Relaxed structures: Pnnm InS(010) on R-3m KYS2(10-14)

2 cells of InS(010) on 1 of KYS2(10-14), with [001] along [1-210]; the film is strained by +1.8% and −3.8% in the plane and +1.4% along its normal. The learned potential PET-MAD placed the film on the substrate, for up to three pairs of terminations. DFT then relaxed up to 6 Å on each side of the interface, with the rest of the substrate held and the rest of the film rigid, and the same atoms of each slab alone.

The interface (20 In, 7 K, 34 S and 7 Y atoms), relaxed in r2SCAN+rVV10:
68
Lattice="4.0265 0 0 0 8.6315 0 0 0 60.48" pbc="T T F"
K 0.005 5.948 7.211
S 2.016 8.435 7.206
Y 0 1.541 7.589
S 2.015 3.459 7.557
S 0.001 1.663 10.233
Y 2.013 3.578 10.306
K 2.015 7.832 10.306
S 4.026 5.428 10.485
S 2.013 3.556 13.082
K 0 1.118 13.261
Y 0 5.434 13.261
S 2.013 7.311 13.44
S 0 5.435 16.02
K 2.013 2.996 16.199
Y 2.013 7.312 16.199
S 0 0.558 16.378
S 2.013 7.313 18.958
Y 0 0.559 19.137
K 0 4.875 19.137
S 2.013 2.437 19.316
S 0.003 0.552 21.867
Y 2.017 2.434 22.082
K 2.017 6.737 22.114
S 0.004 4.321 22.296
S 2.02 2.34 24.821
K 0.012 8.527 24.852
Y 0.007 4.171 25.072
S 2.021 6.072 25.447
S 3.997 8.564 27.748
S 0.014 3.976 27.788
In 2.026 5.599 28.018
In 1.981 1.226 28.414
In 2.026 6.684 30.708
In 2.027 2.509 30.824
S 0.012 4.07 31.13
S 0.012 8.271 31.134
S 2.025 1.848 33.224
S 2.025 6.164 33.224
In 0.014 0.277 33.584
In 0.014 4.593 33.584
In 0.011 3.652 36.196
In 0.011 7.968 36.196
S 2.027 2.082 36.557
S 2.027 6.398 36.557
S 0.014 4.238 38.65
S 0.014 8.554 38.65
In 2.025 1.494 39.009
In 2.025 5.81 39.009
In 2.027 2.433 41.623
In 2.027 6.748 41.623
S 0.012 4.002 41.982
S 0.012 8.318 41.982
S 2.025 1.848 44.075
S 2.025 6.164 44.075
In 0.014 0.277 44.435
In 0.014 4.593 44.435
In 0.011 3.652 47.047
In 0.011 7.968 47.047
S 2.027 2.082 47.408
S 2.027 6.398 47.408
S 0.012 4.233 49.516
S 0.012 8.548 49.516
In 2.026 1.488 49.855
In 2.026 5.804 49.855
In 2.013 2.74 52.339
In 2.013 7.055 52.339
S 0.002 3.817 53.271
S 0.002 8.133 53.271

The strained slab of Pnnm InS(010) alone (20 In and 20 S atoms), relaxed in r2SCAN+rVV10:
40
Lattice="4.0265 0 0 0 8.6315 0 0 0 40.32" pbc="T T F"
S 0.633 4.764 7.142
S 3.225 8.514 7.353
In 2.665 5.862 8.022
In 1.208 0.865 8.508
In 1.966 2.445 10.677
In 2.083 6.593 10.651
S 3.989 3.991 11.005
S 0.052 8.25 11.033
S 2.029 1.823 13.126
S 2.029 6.138 13.126
In 0.018 0.252 13.486
In 0.018 4.567 13.486
In 0.014 3.627 16.098
In 0.014 7.942 16.098
S 2.03 2.057 16.459
S 2.03 6.372 16.459
S 0.018 4.213 18.552
S 0.018 8.528 18.552
In 2.028 1.468 18.911
In 2.028 5.784 18.911
In 2.031 2.407 21.525
In 2.031 6.723 21.525
S 0.015 3.977 21.884
S 0.015 8.292 21.884
S 2.029 1.823 23.977
S 2.029 6.138 23.977
In 0.018 0.252 24.337
In 0.018 4.567 24.337
In 0.014 3.627 26.949
In 0.014 7.942 26.949
S 2.03 2.057 27.31
S 2.03 6.372 27.31
S 0.015 4.207 29.418
S 0.015 8.523 29.418
In 2.029 1.463 29.757
In 2.029 5.779 29.757
In 2.016 2.714 32.241
In 2.016 7.03 32.241
S 0.005 3.791 33.173
S 0.005 8.107 33.173
